Relaxed structures from a DFT study of the intrinsic stacking fault on (111) in a random zinc-blende InP0.5As0.5 alloy

They can include metastable forms and reference structures, such as a clean host or a free molecule. Learned potentials proposed many of the starting structures, and made any amorphous part.

The alloy (36 As, 72 In and 36 P atoms), relaxed in r2SCAN:
144
Lattice="12.7432 -7.3573 0 0 14.7145 0 0 -2.4524 20.828" pbc="T T T"
In 2.058 1.21 0.413
In 10.682 1.21 0.435
In 6.356 1.292 0.414
In 4.294 4.917 0.393
In 8.469 4.92 0.387
In 6.375 8.525 0.367
In 2.146 8.59 0.438
In 4.184 12.231 0.424
In 8.478 -2.458 0.491
In 0.011 4.954 0.486
In 10.614 8.52 0.482
In 0.046 12.288 0.467
P 8.522 -2.456 3.05
P 12.717 -2.442 3.049
As 6.379 1.227 3.043
P 10.664 1.215 3.001
As 4.229 4.908 3.025
As 8.543 4.916 3.021
P 2.109 8.588 3.012
As 6.378 8.603 3.01
P 0.006 12.264 3.038
P 10.629 -6.12 3.058
As 4.22 -2.466 3.059
As 2.078 1.22 3.052
In 10.618 -1.206 3.845
In 0.008 9.817 3.831
In 8.537 -4.883 3.905
In 12.696 -4.864 3.931
In 6.416 -1.266 3.895
In 8.574 2.422 3.864
In 6.384 6.132 3.896
In 2.06 6.162 3.858
In 10.688 6.171 3.917
In 4.198 9.769 3.936
In 2.071 -1.249 3.971
In 4.224 2.444 3.963
P 8.507 -4.91 6.477
As 10.604 -1.255 6.48
P 2.105 -1.216 6.537
As 6.351 -1.24 6.53
P -0.001 2.419 6.51
P 4.198 2.43 6.527
As 8.499 2.458 6.499
As 2.118 6.11 6.494
As 6.384 6.147 6.512
P 10.67 6.165 6.49
As 0.029 9.839 6.469
P 4.248 9.825 6.509
In 10.629 -3.747 7.338
In 6.301 3.652 7.34
In 10.634 3.747 7.346
In 8.57 7.382 7.31
In 6.386 -3.741 7.364
In 0.013 -0.001 7.4
In 4.189 0.012 7.388
In 8.496 -0.005 7.432
In 12.725 0.006 7.371
In 2.096 3.626 7.396
In 4.237 7.41 7.355
In 2.174 11.077 7.383
P 6.355 -3.656 9.936
As 8.525 7.386 9.944
P 2.138 11.082 9.95
As 10.626 -3.689 9.97
P 0.049 -0.002 9.983
P 4.218 -0.01 9.96
P 8.473 -0.012 9.992
As 12.724 0.004 10
P 2.12 3.635 9.974
As 6.335 3.65 9.969
As 10.654 3.677 9.979
As 4.236 7.372 9.983
In 4.247 -2.443 10.786
In 8.448 -2.444 10.804
In 6.341 1.154 10.806
In 8.489 4.907 10.818
In 2.11 8.676 10.818
In 6.383 8.655 10.821
In 10.697 -6.166 10.867
In 2.142 1.219 10.865
In 10.551 1.198 10.903
In 0.055 4.869 10.863
In 4.183 4.877 10.872
In 0.061 12.291 10.864
P 10.681 -6.142 13.432
As 4.215 -2.439 13.442
As 8.522 -2.449 13.448
As 6.358 1.229 13.446
P 0.032 4.877 13.436
P 4.2 4.888 13.449
P 0.001 12.265 13.446
P 2.109 1.247 13.451
P 10.614 1.225 13.48
As 8.516 4.899 13.453
As 2.09 8.595 13.45
As 6.385 8.587 13.457
In 10.693 -3.718 14.265
In 12.695 -0.056 14.275
In 0.021 -0.017 14.272
In 4.194 0.037 14.346
In 2.115 3.674 14.34
In 6.319 3.72 14.302
In 10.672 3.656 14.338
In 4.228 7.309 14.297
In 8.579 7.389 14.29
In 6.365 -3.656 14.37
In 8.521 0.031 14.366
In 2.065 11.059 14.375
As 10.636 -3.665 16.912
P 6.348 -3.631 16.931
As 0.025 -0.036 16.915
P 4.247 -0.001 16.917
P 8.477 0.007 16.935
As 12.736 -0.015 16.922
P 2.134 3.672 16.924
As 6.367 3.668 16.947
P 10.638 3.66 16.923
As 4.23 7.365 16.939
As 8.51 7.359 16.926
P 2.103 11.049 16.95
In 4.216 -2.435 17.733
In 10.645 -6.13 17.817
In 8.463 -2.424 17.754
In 2.168 1.243 17.752
In 6.358 1.172 17.786
In 10.576 1.23 17.76
In 12.732 4.845 17.834
In 4.207 4.886 17.839
In 8.552 4.875 17.814
In 2.103 8.639 17.825
In 6.375 8.656 17.758
In 0.055 4.872 17.85
As 10.631 -6.15 20.447
As 4.224 -2.451 20.368
As 8.502 -2.44 20.393
As 2.125 1.243 20.382
P 6.377 1.246 20.358
As 10.642 1.24 20.391
P 0.047 4.909 20.423
P 4.235 4.898 20.401
P 8.512 4.892 20.387
P 12.714 4.882 20.408
P 2.097 8.569 20.401
As 6.353 8.574 20.386

The alloy (36 As, 72 In and 36 P atoms), relaxed in r2SCAN:
144
Lattice="12.7432 -7.3573 0 0 14.7145 0 2.1239 1.2262 20.8284" pbc="T T T"
In 2.061 1.205 0.411
In 10.683 1.211 0.435
In 6.352 1.293 0.414
In 4.298 4.916 0.383
In 8.466 4.918 0.39
In 6.373 8.528 0.37
In 2.146 8.585 0.433
In 4.19 12.235 0.426
In 8.481 -2.456 0.494
In 12.752 -2.403 0.478
In 12.785 4.934 0.472
In 10.619 8.523 0.489
P 12.714 -2.445 3.043
As 6.376 1.224 3.044
P 10.662 1.211 3.002
As 4.229 4.906 3.017
As 8.54 4.911 3.023
P 12.745 4.905 3.042
P 2.106 8.583 3.008
As 6.374 8.6 3.012
P 8.521 -2.459 3.052
As 2.078 1.215 3.05
P 10.63 8.593 3.063
As 4.221 12.247 3.06
In 10.617 -1.209 3.848
In 12.75 2.457 3.83
In 12.698 -4.864 3.932
In 6.416 -1.268 3.896
In 8.572 2.419 3.866
In 6.382 6.128 3.896
In 2.059 6.156 3.853
In 10.684 6.168 3.918
In 4.194 9.767 3.936
In 8.536 9.828 3.904
In 4.222 2.444 3.96
In 2.07 13.463 3.972
P 12.749 -4.932 6.511
As 10.605 -1.253 6.484
As 6.353 -1.238 6.53
P 4.2 2.438 6.524
As 8.501 2.462 6.501
As 12.773 2.486 6.468
As 2.12 6.11 6.49
As 6.388 6.149 6.512
P 10.669 6.168 6.49
P 4.246 9.829 6.509
P 8.509 9.805 6.475
P 2.107 13.501 6.538
In 10.631 -3.748 7.338
In 6.303 3.654 7.344
In 4.239 7.411 7.347
In 8.572 7.385 7.314
In 4.192 0.02 7.38
In 8.495 -0.001 7.434
In 12.729 0.01 7.365
In 2.101 3.63 7.406
In 10.636 3.751 7.351
In 12.756 7.36 7.393
In 6.388 10.973 7.361
In 2.171 11.079 7.388
P 4.22 -0.003 9.95
As 8.526 7.385 9.949
P 6.357 11.052 9.932
As 10.624 -3.698 9.97
P 8.468 -0.009 9.995
As 12.727 0.005 9.992
P 2.126 3.635 9.988
As 6.334 3.648 9.974
As 10.652 3.682 9.985
As 4.239 7.366 9.973
P 12.786 7.355 9.975
P 2.131 11.08 9.957
In 8.449 -2.443 10.796
In 6.336 1.156 10.821
In 8.483 4.907 10.828
In 6.38 8.647 10.822
In 2.119 8.666 10.815
In 4.25 12.277 10.76
In 12.792 -2.486 10.853
In 2.135 1.206 10.857
In 10.553 1.199 10.892
In 4.191 4.883 10.887
In 12.8 4.944 10.875
In 10.698 8.542 10.881
P 12.765 -2.476 13.423
As 8.52 -2.448 13.439
P 2.099 1.224 13.441
As 2.106 8.578 13.447
As 4.224 12.289 13.407
As 6.345 1.229 13.467
P 10.619 1.226 13.466
P 4.213 4.9 13.467
As 8.509 4.905 13.463
P 12.74 4.927 13.46
As 6.382 8.576 13.459
P 10.683 8.563 13.451
In 10.687 -3.72 14.256
In 12.698 -0.052 14.269
In 2.112 3.658 14.274
In 6.323 3.719 14.338
In 10.668 3.654 14.325
In 8.574 7.394 14.316
In 12.763 7.353 14.341
In 2.083 11.059 14.311
In 6.355 11.056 14.336
In 4.176 0.027 14.364
In 8.527 0.033 14.351
In 4.238 7.316 14.357
As 10.627 -3.692 16.901
P 4.222 0.014 16.942
P 8.481 0.048 16.917
As 12.744 0.007 16.916
As 2.143 3.641 16.916
P 6.375 3.679 16.912
P 10.611 3.675 16.906
P 4.26 7.345 16.937
P 12.753 7.342 16.925
As 2.122 11.038 16.947
As 8.513 7.349 16.957
As 6.349 11.061 16.968
In 6.343 1.24 17.716
In 12.755 -2.46 17.809
In 8.51 -2.376 17.757
In 2.109 1.165 17.832
In 10.585 1.257 17.765
In 8.496 4.844 17.772
In 4.291 4.915 17.754
In 12.692 4.912 17.761
In 2.173 8.55 17.836
In 6.339 8.566 17.828
In 10.682 8.559 17.841
In 4.226 12.334 17.853
P 8.505 4.922 20.347
As 8.483 -2.459 20.385
As 12.752 -2.473 20.441
P 2.095 1.203 20.407
As 6.35 1.227 20.355
As 10.624 1.241 20.401
As 4.249 4.918 20.384
As 12.762 4.92 20.392
P 2.167 8.588 20.413
P 6.363 8.577 20.394
P 10.639 8.574 20.406
P 4.221 12.252 20.421

The alloy (36 As, 72 In and 36 P atoms), relaxed in r2SCAN:
144
Lattice="12.7432 -7.3573 0 0 14.7145 0 -2.1239 1.2262 20.828" pbc="T T T"
In 2.06 1.211 0.416
In 10.679 1.212 0.43
In 6.352 1.289 0.424
In 4.292 4.921 0.388
In 8.472 4.914 0.385
In 6.37 8.526 0.366
In 2.151 8.589 0.439
In 4.183 12.237 0.437
In 8.48 -2.455 0.489
In 0.013 4.952 0.478
In 10.618 8.52 0.478
In 0.039 12.289 0.467
P 8.524 -2.459 3.048
P 10.665 1.211 2.998
P -0.023 4.912 3.043
As 4.232 4.906 3.021
As 8.546 4.911 3.019
P 2.111 8.584 3.013
As 6.379 8.6 3.009
P 0.005 12.261 3.038
P 10.634 -6.123 3.055
As 2.081 1.217 3.054
As 6.379 1.224 3.051
As 4.222 12.246 3.069
In 10.62 -1.21 3.843
In 0.008 9.814 3.83
In 8.541 -4.886 3.901
In 6.419 -1.269 3.9
In 8.576 2.42 3.865
In -0.044 2.493 3.929
In 6.387 6.129 3.893
In 2.063 6.157 3.856
In 10.689 6.168 3.915
In 4.198 9.765 3.939
In 4.224 2.445 3.965
In 2.069 13.463 3.974
P 8.509 -4.907 6.474
As 10.601 -1.255 6.479
P 2.101 -1.214 6.54
As 6.347 -1.239 6.534
P 0.001 2.425 6.508
P 4.195 2.439 6.53
As 8.498 2.463 6.499
As 2.119 6.109 6.492
As 6.383 6.152 6.51
P 10.668 6.168 6.488
As 0.023 9.843 6.469
P 4.244 9.826 6.51
In 10.632 -3.747 7.343
In 6.301 3.658 7.34
In 8.571 7.385 7.307
In 0.009 0.007 7.395
In 4.186 0.019 7.385
In 8.493 -0.001 7.429
In 2.093 3.629 7.409
In 10.629 3.753 7.354
In -0.017 7.363 7.358
In 4.235 7.411 7.357
In 6.386 10.971 7.36
In 2.169 11.076 7.384
P 6.357 -3.665 9.929
As 8.531 7.382 9.941
As 10.636 -3.7 9.978
P 0.043 0.006 9.977
P 4.215 -0.002 9.957
P 8.472 -0.011 9.988
P 2.117 3.636 9.991
As 6.338 3.653 9.968
As 10.648 3.684 9.989
As -0.011 7.353 9.985
As 4.238 7.368 9.985
P 2.136 11.077 9.952
In 4.251 -2.439 10.763
In 8.454 -2.449 10.781
In 6.34 1.16 10.805
In 8.48 4.913 10.84
In 6.391 8.643 10.817
In 2.109 8.667 10.822
In 2.133 1.214 10.873
In 10.565 1.191 10.877
In 0.053 4.875 10.886
In 4.187 4.874 10.879
In 10.693 8.539 10.891
In 0.062 12.306 10.854
As 8.528 -2.454 13.419
As 4.225 -2.431 13.412
As 6.356 1.237 13.447
P 10.635 1.216 13.448
P 0.001 12.291 13.431
P 10.672 -6.158 13.462
P 2.091 1.238 13.461
P 0.025 4.89 13.464
P 4.207 4.887 13.455
As 8.504 4.911 13.48
As 2.089 8.581 13.457
As 6.397 8.57 13.453
In 6.369 -3.664 14.319
In 10.682 -3.726 14.264
In 4.189 0.037 14.337
In 8.538 0.031 14.31
In 10.682 3.646 14.276
In 2.118 3.671 14.326
In 6.313 3.717 14.343
In -0.05 7.315 14.336
In 4.238 7.31 14.305
In 2.069 11.068 14.313
In 0.01 14.7 14.341
In 8.572 7.393 14.369
As 10.646 -3.718 16.909
P -0.009 0.005 16.927
P 4.215 0.047 16.906
As 8.507 0.027 16.946
P 2.133 3.668 16.904
P 6.339 3.687 16.918
As 10.635 3.671 16.922
P 0 7.344 16.921
As 4.251 7.331 16.95
P 8.515 7.352 16.944
As 6.367 11.035 16.948
As 2.099 11.059 16.95
In 2.092 1.238 17.732
In 0.049 4.914 17.741
In 8.451 4.906 17.732
In 8.518 -2.454 17.806
In 4.241 -2.367 17.771
In 6.321 1.262 17.751
In 4.232 4.843 17.802
In 10.624 8.523 17.83
In 2.083 8.562 17.813
In 6.422 8.553 17.833
In 10.68 1.202 17.859
In -0.017 12.329 17.852
As 8.507 -2.472 20.439
As 2.099 1.228 20.367
As 6.371 1.241 20.391
As 0.005 4.919 20.374
P 4.251 4.921 20.369
As 8.518 4.916 20.371
P -2.076 8.591 20.429
P 2.111 8.578 20.383
P 6.385 8.57 20.4
P 10.597 8.56 20.405
P -0.026 12.253 20.419
As 4.226 12.259 20.396

The alloy (36 As, 72 In and 36 P atoms), relaxed in r2SCAN:
144
Lattice="12.7432 -7.3573 0 0 14.7145 0 2.1239 1.2262 20.8282" pbc="T T T"
In 2.064 1.208 0.433
In 10.683 1.216 0.443
In 6.352 1.301 0.413
In 4.293 4.91 0.367
In 8.481 4.918 0.398
In 6.374 8.524 0.393
In 2.14 8.584 0.417
In 4.186 12.236 0.423
In 8.472 -2.461 0.486
In 12.74 -2.407 0.488
In 10.623 8.523 0.467
In 0.057 12.298 0.474
P 8.522 -2.462 3.046
P 12.711 -2.444 3.049
As 6.378 1.23 3.043
P 10.663 1.216 3.009
As 4.228 4.902 3.006
As 8.547 4.912 3.029
P 12.755 4.909 3.043
P 2.105 8.584 2.996
As 6.378 8.599 3.03
P 10.633 8.595 3.046
As 2.083 1.217 3.069
As 4.22 12.247 3.058
In 10.614 -1.208 3.848
In 12.754 2.46 3.83
In 2.061 6.158 3.845
In 12.695 -4.864 3.932
In 6.416 -1.266 3.887
In 8.572 2.42 3.874
In 6.38 6.121 3.895
In 10.691 6.174 3.912
In 4.19 9.766 3.934
In 8.543 9.828 3.907
In 4.228 2.448 3.969
In 2.075 13.462 3.982
P 12.74 -4.934 6.51
As 10.599 -1.256 6.484
As 6.349 -1.24 6.522
P 4.2 2.436 6.532
As 8.497 2.461 6.508
As 12.771 2.484 6.469
As 2.115 6.109 6.481
As 6.382 6.143 6.512
P 10.669 6.17 6.484
P 4.239 9.824 6.508
P 8.509 9.803 6.478
P 2.105 13.498 6.547
In 10.628 -3.747 7.349
In 10.635 3.755 7.346
In 4.233 7.406 7.348
In 8.568 7.38 7.31
In 4.193 0.017 7.384
In 8.49 -0.005 7.432
In 12.725 0.006 7.363
In 2.095 3.629 7.396
In 6.301 3.653 7.358
In 12.753 7.361 7.394
In 6.383 10.971 7.351
In 2.169 11.076 7.395
As 8.529 7.382 9.946
P 6.356 11.051 9.921
As 10.63 -3.693 9.983
P 4.227 -0.006 9.956
P 8.473 -0.013 9.992
As 12.727 0.005 9.991
P 2.119 3.637 9.976
As 6.338 3.65 9.99
As 10.663 3.694 9.979
As 4.235 7.359 9.975
P 12.788 7.366 9.975
P 2.136 11.082 9.965
In 8.444 -2.449 10.791
In 2.143 1.214 10.846
In 6.346 1.153 10.821
In 8.494 4.907 10.83
In 6.379 8.645 10.801
In 2.117 8.665 10.813
In 4.256 12.274 10.766
In 12.8 -2.48 10.864
In 10.554 1.21 10.871
In 4.179 4.872 10.882
In 12.808 4.958 10.871
In 10.694 8.545 10.879
As 8.508 -2.459 13.426
P 12.766 -2.472 13.431
P 2.106 1.231 13.42
P 10.622 1.239 13.433
P 12.752 4.945 13.448
As 2.099 8.576 13.44
As 6.379 8.574 13.426
P 10.672 8.566 13.442
As 4.226 12.283 13.411
As 6.353 1.225 13.46
P 4.194 4.878 13.455
As 8.521 4.906 13.46
In 10.684 -1.201 14.236
In 12.754 -4.903 14.263
In 8.534 2.423 14.341
In 4.178 2.457 14.323
In 12.702 2.503 14.265
In 2.103 6.09 14.331
In 6.311 6.082 14.281
In 10.671 6.166 14.344
In 4.239 9.818 14.326
In 8.568 9.761 14.288
In 2.091 13.535 14.33
In 6.364 -1.242 14.376
As 12.772 -4.922 16.91
P 6.339 -1.208 16.941
As 10.622 -1.207 16.876
P 4.228 2.433 16.899
P 8.483 2.455 16.913
As 12.739 2.474 16.908
P 2.118 6.123 16.911
As 6.36 6.093 16.921
P 10.643 6.128 16.925
As 8.511 9.789 16.927
P 2.144 13.52 16.911
As 4.232 9.827 16.963
In 6.36 1.247 17.714
In 8.454 -2.42 17.751
In 12.77 -2.435 17.784
In 2.171 1.202 17.819
In 10.573 1.261 17.777
In 4.186 4.854 17.751
In 8.549 4.878 17.77
In 12.78 4.968 17.757
In 2.108 8.528 17.833
In 10.645 8.537 17.837
In 6.366 8.566 17.838
In 4.228 12.322 17.824
As 8.471 -2.471 20.387
As 12.747 -2.468 20.425
P 2.112 1.209 20.403
As 6.348 1.233 20.361
As 10.623 1.242 20.416
As 4.23 4.911 20.387
P 8.518 4.933 20.35
As 12.784 4.927 20.396
P 2.153 8.579 20.416
P 6.369 8.578 20.406
P 10.632 8.57 20.409
P 4.223 12.252 20.403

The alloy (36 As, 72 In and 36 P atoms), relaxed in r2SCAN:
144
Lattice="12.7432 -7.3573 0 0 14.7145 0 -2.1239 1.2262 20.8283" pbc="T T T"
In 2.067 1.209 0.421
In 6.36 1.291 0.417
In 4.286 4.918 0.401
In 8.478 4.912 0.37
In 6.362 8.526 0.379
In 2.144 8.586 0.419
In 4.19 12.231 0.44
In 8.469 -2.451 0.487
In 10.672 1.219 0.457
In -0.008 4.958 0.469
In 10.614 8.528 0.472
In 0.057 12.286 0.471
P 10.63 -6.117 3.05
P 8.518 -2.458 3.046
As 6.382 1.227 3.046
P 10.658 1.216 3.018
P -0.035 4.914 3.035
As 4.227 4.907 3.031
As 8.547 4.91 3.009
P 2.106 8.584 2.998
As 6.372 8.601 3.02
P 0.01 12.262 3.041
As 2.083 1.217 3.06
As 4.22 12.244 3.071
In 10.614 -1.21 3.848
In 2.053 6.159 3.849
In 0.011 9.815 3.832
In 8.538 -4.884 3.903
In 6.416 -1.266 3.896
In 8.57 2.426 3.877
In -0.047 2.496 3.926
In 6.389 6.126 3.892
In 10.689 6.172 3.905
In 4.189 9.763 3.941
In 4.228 2.444 3.969
In 2.072 13.464 3.98
P 8.512 -4.911 6.476
As 10.604 -1.257 6.483
P 2.108 -1.216 6.546
As 6.352 -1.24 6.529
P 0.001 2.424 6.505
P 4.203 2.436 6.533
As 8.5 2.463 6.509
As 2.116 6.108 6.485
As 6.388 6.145 6.51
P 10.672 6.169 6.478
As 0.032 9.842 6.47
P 4.243 9.823 6.513
In 10.632 -3.748 7.346
In 10.637 3.756 7.344
In 4.235 7.405 7.349
In 8.573 7.38 7.308
In 0.012 0.005 7.391
In 4.194 0.016 7.387
In 8.495 -0.004 7.431
In 2.096 3.628 7.398
In 6.304 3.655 7.357
In -0.016 7.364 7.365
In 6.387 10.971 7.354
In 2.173 11.076 7.396
P 6.354 -3.664 9.923
As 8.525 7.377 9.943
As 10.629 -3.694 9.98
P 0.043 0.009 9.973
P 4.223 -0.006 9.958
P 8.471 -0.012 9.991
P 2.113 3.637 9.979
As 6.335 3.653 9.989
As 10.655 3.694 9.977
As -0.02 7.362 9.992
As 4.228 7.362 9.977
P 2.134 11.081 9.966
In 4.254 -2.441 10.769
In 8.445 -2.449 10.787
In 6.345 1.155 10.815
In 8.49 4.905 10.84
In 6.378 8.643 10.797
In 2.109 8.666 10.821
In 10.689 -6.172 10.873
In 2.14 1.214 10.853
In 10.553 1.21 10.871
In 0.052 4.879 10.87
In 4.175 4.873 10.878
In 0.059 12.313 10.861
P 10.67 -6.151 13.434
As 8.518 -2.459 13.422
As 4.229 -2.431 13.415
P 2.109 1.233 13.428
P 10.628 1.238 13.433
P 0.023 4.892 13.438
P 4.197 4.88 13.448
As 2.092 8.576 13.449
As 6.386 8.569 13.421
P 0.005 12.295 13.436
As 6.36 1.229 13.453
As 8.523 4.902 13.473
In 2.078 -1.189 14.318
In 10.683 -1.193 14.251
In 8.543 2.413 14.348
In 0.003 2.456 14.254
In 4.19 2.464 14.322
In 2.112 6.085 14.338
In 6.309 6.081 14.285
In 10.68 6.167 14.342
In 4.244 9.811 14.313
In 8.57 9.762 14.286
In -0.048 9.864 14.284
In 6.376 -1.237 14.363
P 2.116 -1.211 16.895
P 6.357 -1.2 16.925
As 10.61 -1.193 16.896
As 0.009 2.434 16.895
P 4.251 2.447 16.899
P 8.498 2.438 16.92
P 2.132 6.113 16.919
As 6.361 6.094 16.926
P 10.656 6.13 16.923
As -0.021 9.839 16.933
As 4.24 9.816 16.946
As 8.513 9.795 16.927
In 4.234 -2.385 17.745
In 2.176 1.204 17.738
In 6.372 1.244 17.73
In 8.561 4.87 17.732
In 8.45 -2.425 17.777
In 0.021 4.923 17.759
In 4.201 4.858 17.798
In 2.104 8.532 17.81
In 10.631 8.53 17.847
In 6.377 8.569 17.843
In 0.022 12.323 17.822
In 10.574 1.261 17.853
As 8.488 -2.466 20.42
As 2.11 1.222 20.377
As 6.381 1.243 20.383
P 10.643 1.242 20.429
As -0.007 4.922 20.394
P 4.245 4.926 20.37
As 8.539 4.914 20.378
P 2.112 8.569 20.387
P 6.377 8.575 20.413
P 10.599 8.561 20.423
P -0.014 12.252 20.402
As 4.224 12.252 20.383

The alloy (36 As, 72 In and 36 P atoms), relaxed in r2SCAN:
144
Lattice="12.7432 -7.3573 0 0 14.7145 0 0 -2.4524 20.8278" pbc="T T T"
In 2.062 1.218 0.443
In 6.355 1.307 0.409
In 4.291 4.917 0.39
In 8.47 4.93 0.388
In 6.373 8.511 0.376
In 2.146 8.577 0.447
In 4.182 12.226 0.411
In 0.053 12.297 0.449
In 8.476 -2.463 0.488
In 10.679 1.213 0.452
In 0.006 4.951 0.466
In 10.615 8.521 0.483
As 4.219 -2.471 3.049
P 8.522 -2.462 3.047
P 12.713 -2.445 3.033
As 6.38 1.232 3.04
P 10.663 1.214 3.016
As 4.228 4.905 3.023
As 8.543 4.916 3.022
P 2.109 8.58 3.017
As 6.377 8.593 3.018
P 0.011 12.267 3.026
P 10.629 -6.122 3.057
As 2.081 1.219 3.076
In 10.617 -1.212 3.846
In 0.011 9.822 3.828
In 8.537 -4.887 3.906
In 12.692 -4.86 3.932
In 6.414 -1.266 3.882
In 8.571 2.425 3.87
In 6.383 6.124 3.903
In 2.056 6.153 3.855
In 10.692 6.169 3.91
In 4.197 9.766 3.936
In 2.074 -1.256 3.976
In 4.23 2.447 3.971
P 8.509 -4.907 6.478
P 12.741 -4.929 6.51
As 10.601 -1.255 6.482
P 2.107 -1.215 6.542
As 6.35 -1.237 6.519
P 4.202 2.439 6.535
As 8.497 2.467 6.505
As 2.113 6.11 6.489
As 6.385 6.148 6.518
P 10.672 6.17 6.483
As 0.03 9.848 6.467
P 4.244 9.827 6.509
In 10.635 3.755 7.347
In 4.233 7.409 7.349
In 8.573 7.383 7.309
In 6.385 -3.739 7.355
In 10.629 -3.745 7.35
In 0.013 0.007 7.39
In 4.193 0.018 7.384
In 8.492 0 7.426
In 12.723 0.012 7.361
In 2.095 3.629 7.4
In 6.302 3.657 7.36
In 2.173 11.078 7.396
P 6.355 -3.666 9.925
As 8.53 7.377 9.944
As 10.629 -3.697 9.985
P 0.048 0.007 9.972
P 4.225 -0.008 9.955
P 8.472 -0.012 9.987
As 12.719 0.005 9.989
P 2.116 3.632 9.98
As 6.334 3.649 9.992
As 10.658 3.686 9.979
As 4.23 7.357 9.975
P 2.137 11.076 9.967
In 4.256 -2.441 10.77
In 8.445 -2.446 10.786
In 6.345 1.151 10.817
In 8.493 4.903 10.831
In 6.378 8.638 10.798
In 2.109 8.658 10.816
In 10.696 -6.177 10.877
In 2.144 1.212 10.856
In 10.55 1.205 10.883
In 0.056 4.879 10.862
In 4.174 4.871 10.883
In 0.061 12.311 10.856
P 10.677 -6.153 13.439
As 4.23 -2.423 13.415
As 8.516 -2.447 13.42
P 2.111 1.235 13.433
P 10.621 1.237 13.448
P 0.028 4.894 13.428
As 2.089 8.566 13.443
As 6.38 8.566 13.422
P 0.003 12.299 13.43
As 6.358 1.23 13.455
P 4.191 4.88 13.456
As 8.521 4.903 13.462
In 8.57 -4.945 14.26
In 2.075 -1.187 14.319
In 10.693 -1.204 14.255
In 0.009 2.467 14.255
In 4.192 2.464 14.332
In 12.701 2.511 14.269
In 6.31 6.072 14.285
In 10.672 6.158 14.342
In 4.233 9.816 14.298
In 6.375 -1.231 14.376
In 8.533 2.423 14.356
In 2.106 6.081 14.356
As 8.515 -4.913 16.894
P 2.111 -1.209 16.896
P 6.356 -1.193 16.942
As 10.635 -1.217 16.899
P 4.253 2.445 16.911
As 0.018 2.455 16.899
P 8.483 2.454 16.929
As 12.739 2.491 16.913
P 2.123 6.108 16.943
As 6.359 6.076 16.925
P 10.643 6.114 16.925
As 4.22 9.82 16.928
In 4.226 -2.389 17.745
In 2.171 1.205 17.739
In 10.636 -6.184 17.791
In 8.458 -2.427 17.767
In 6.37 1.249 17.765
In 10.583 1.261 17.772
In 0.034 4.919 17.85
In 4.195 4.855 17.816
In 8.553 4.877 17.793
In 2.1 8.528 17.822
In 6.37 8.57 17.766
In 0.018 12.324 17.826
P 6.38 1.265 20.347
As 10.625 -6.157 20.43
As 4.22 -2.442 20.383
As 8.5 -2.438 20.41
As 2.127 1.236 20.379
As 10.643 1.242 20.406
P 0.038 4.915 20.428
P 4.233 4.893 20.391
P 8.514 4.897 20.377
P 12.726 4.903 20.408
P 2.096 8.548 20.402
As 6.354 8.558 20.398
